Relaxed point defects in CuBe2GaTe4 (I-42m)

Each is one defect in a periodic cell, named by the atoms that it adds and removes. Nearby atoms may have rearranged, and its site needn't be the most stable one. Unless it was free, the lattice is the bulk crystal's, which may come from another functional.

One interstitial H atom (Be12Cu6Ga6HTe24, charge -3), loosely relaxed in r2SCAN:
49
Lattice="2.9203 -8.761 -5.8448 2.9203 8.761 -5.8448 8.761 -2.9203 5.8448" pbc="T T T"
Be 5.878 -2.912 -8.74
Be 5.831 2.944 -8.668
Te 7.353 -4.327 -7.415
Te 4.374 -1.457 -7.384
Te 7.323 1.518 -7.411
Te 4.279 4.281 -7.37
Te 10.172 -1.532 -7.152
Cu 2.958 -2.876 -5.854
Ga 5.788 5.792 -5.889
Ga 5.871 0.089 -5.841
Cu 2.888 2.884 -5.783
Cu 2.934 8.74 -5.849
Ga 5.826 -5.827 -5.702
Cu 8.678 -3.006 -5.712
Te 7.498 -7.369 -4.263
Te 13.223 -1.484 -4.27
Te 10.214 1.538 -4.299
Te 7.336 4.369 -4.316
Te 4.358 7.316 -4.285
Te 10.227 -4.378 -4.246
Te 4.243 -4.252 -4.177
Te 7.304 -1.466 -4.245
Te 4.339 1.492 -4.227
Be 6.507 -9.381 -3.398
Be 8.778 -5.846 -2.868
Be 5.805 -2.902 -2.867
Be 11.694 -2.884 -2.915
Be 2.904 -0.017 -2.864
Be 8.815 0.012 -2.949
Be 5.845 2.989 -2.943
Be 11.708 2.91 -2.835
Te 7.259 -4.413 -1.59
Te 10.272 -1.409 -1.592
Te 1.412 1.416 -1.563
Te 7.343 1.508 -1.642
Te 10.302 4.41 -1.572
Te 10.303 -7.23 -1.512
Te 4.433 -1.38 -1.504
Cu 5.95 0.135 -0.141
Ga 8.824 -8.718 0.043
Cu 5.834 -5.829 -0.035
Ga 8.86 2.953 -0.017
Ga 8.765 -2.925 0.132
H 4.358 -1.474 1.619
Te 7.222 -1.244 1.568
Te 10.262 1.427 1.613
Te 10.341 -4.512 1.665
Be 5.217 -2.245 2.43
Be 8.76 0.006 2.974

One interstitial H atom (Be12Cu6Ga6HTe24, charge -2, atomic moments summing to 0.6 μB), loosely relaxed in r2SCAN:
49
Lattice="2.9203 -8.761 -5.8448 2.9203 8.761 -5.8448 8.761 -2.9203 5.8448" pbc="T T T"
Be 5.866 -2.903 -8.72
Be 5.838 2.924 -8.681
Te 7.35 -4.329 -7.383
Te 4.374 -1.461 -7.353
Te 7.32 1.506 -7.412
Te 4.295 4.302 -7.405
Te 10.175 -1.52 -7.169
Cu 8.739 2.914 -5.864
Ga 5.779 5.783 -5.888
Ga 5.835 -5.835 -5.773
Cu 2.948 -2.889 -5.808
Ga 5.877 0.089 -5.83
Cu 2.912 2.909 -5.794
Cu 2.925 8.734 -5.842
Cu 8.697 -2.987 -5.711
Te 7.454 -7.317 -4.285
Te 13.212 -1.492 -4.263
Te 10.203 1.525 -4.288
Te 7.316 4.361 -4.315
Te 4.357 7.303 -4.287
Te 10.231 -4.364 -4.24
Te 4.312 -4.312 -4.213
Te 7.31 -1.464 -4.238
Te 4.346 1.502 -4.23
Be 6.489 -9.375 -3.412
Be 8.791 -5.834 -2.871
Be 5.82 -2.899 -2.873
Be 11.704 -2.899 -2.894
Be 2.913 0 -2.876
Be 8.8 0.017 -2.928
Be 11.685 2.924 -2.85
Be 5.848 2.973 -2.921
Te 7.263 -4.414 -1.559
Te 10.272 -1.411 -1.562
Te 7.338 1.505 -1.616
Te 10.285 4.41 -1.566
Te 10.292 -7.242 -1.51
Te 4.417 -1.397 -1.517
Te 1.417 1.425 -1.542
Cu 5.933 0.118 -0.11
Ga 8.855 2.954 -0.005
Ga 8.814 -8.726 0.054
Ga 8.757 -2.913 0.061
Te 7.275 -1.287 1.546
Te 10.284 -4.441 1.622
H 4.383 -1.457 1.618
Te 10.278 1.438 1.61
Be 5.229 -2.276 2.426
Be 8.776 0.024 2.967
